Relaxed point defects in LiVO3 (P21/c)

Each is one defect in a periodic cell, named by the atoms that it adds and removes. Nearby atoms may have rearranged, and its site needn't be the most stable one. Unless it was free, the lattice is the bulk crystal's, which may come from another functional.

One O vacancy (Li16O47V16, net moment 2 μB), relaxed in r2SCAN+U:
79
Lattice="-3.7261 0 -9.4741 5.7652 -8.5657 0.0413 -15.2565 0 -9.5568" pbc="T T T"
O -14.005 -6.455 -17.928
O -12.379 -8.533 -17.576
V -10.969 -8.512 -16.625
V -13.738 -3.696 -16.187
O -10.746 -6.955 -15.919
O -12.508 -4.876 -15.681
O -13.679 -2.267 -15.361
O -16.792 -0.994 -15.383
Li -7.322 -6.424 -14.275
Li -15.483 -2.1 -14.334
Li -12.753 -0.764 -14.292
Li -9.982 -7.636 -14.111
O -6.042 -7.581 -13.315
O -9.006 -6.248 -13.123
O -14.81 -0.707 -13.135
O -8.945 -0.785 -13.039
O -13.282 -4.075 -12.885
O -10.34 -3.707 -12.868
O -7.497 -4.048 -12.727
O -12.114 -1.641 -12.621
V -9.022 -4.811 -12.307
V -11.918 -3.18 -12.145
V -6.101 -3.152 -12.042
V -6.028 -7.554 -11.651
V -14.72 -0.531 -11.487
V -8.902 -0.608 -11.395
O -5.786 -6.008 -11.221
O -11.758 -5.891 -11.133
O -4.7 -8.51 -10.865
O -7.615 -8.009 -10.936
O -1.88 -7.999 -10.793
O -9.072 -5.055 -10.673
O -3.257 -5.013 -10.691
O -8.84 -2.069 -10.633
O -11.917 -3.164 -10.48
O -6.009 -3.27 -10.385
Li -2.455 -6.398 -9.629
Li -5.099 -5.115 -9.588
Li -8.06 -3.612 -9.552
Li -2.363 -3.572 -9.586
Li -8.629 -6.646 -9.538
Li -10.972 -4.955 -9.534
Li -10.682 -1.973 -9.479
Li -4.768 -2.104 -9.314
O -7.132 -5.516 -8.711
O -1.4 -5.086 -8.482
O -4.027 -6.666 -8.426
O -10.061 -3.436 -8.355
O -3.957 -3.519 -8.235
O -5.721 -0.835 -8.118
O -8.606 -0.578 -8.082
O -11.506 -0.342 -8.142
O -7.328 -3.091 -7.66
V -4.2 -8.091 -7.61
V 1.06 -7.838 -7.427
V -7.176 -1.418 -7.377
V -7.172 -5.099 -7.125
V -1.269 -5.435 -6.874
O -0.838 -7.04 -6.676
V -4.104 -3.856 -6.606
O -5.585 -4.672 -6.271
O -2.794 -5.035 -6.055
O -0.062 -4.372 -6.139
O -4.192 -7.834 -5.974
O 1.493 -7.915 -5.77
O -4.14 -2.474 -5.71
O -7.09 -1.174 -5.748
Li 2.226 -6.414 -4.862
Li -0.303 -7.867 -4.773
Li -3.359 -0.807 -4.784
Li -5.834 -2.25 -4.651
O 3.43 -7.457 -3.696
O 0.411 -6.245 -3.666
O -0.856 -3.662 -3.391
O -2.58 -1.587 -2.974
V 0.441 -4.809 -2.87
V 3.411 -7.448 -2.042
O 4.845 -8.269 -1.331
O 0.554 -1.982 -1.141
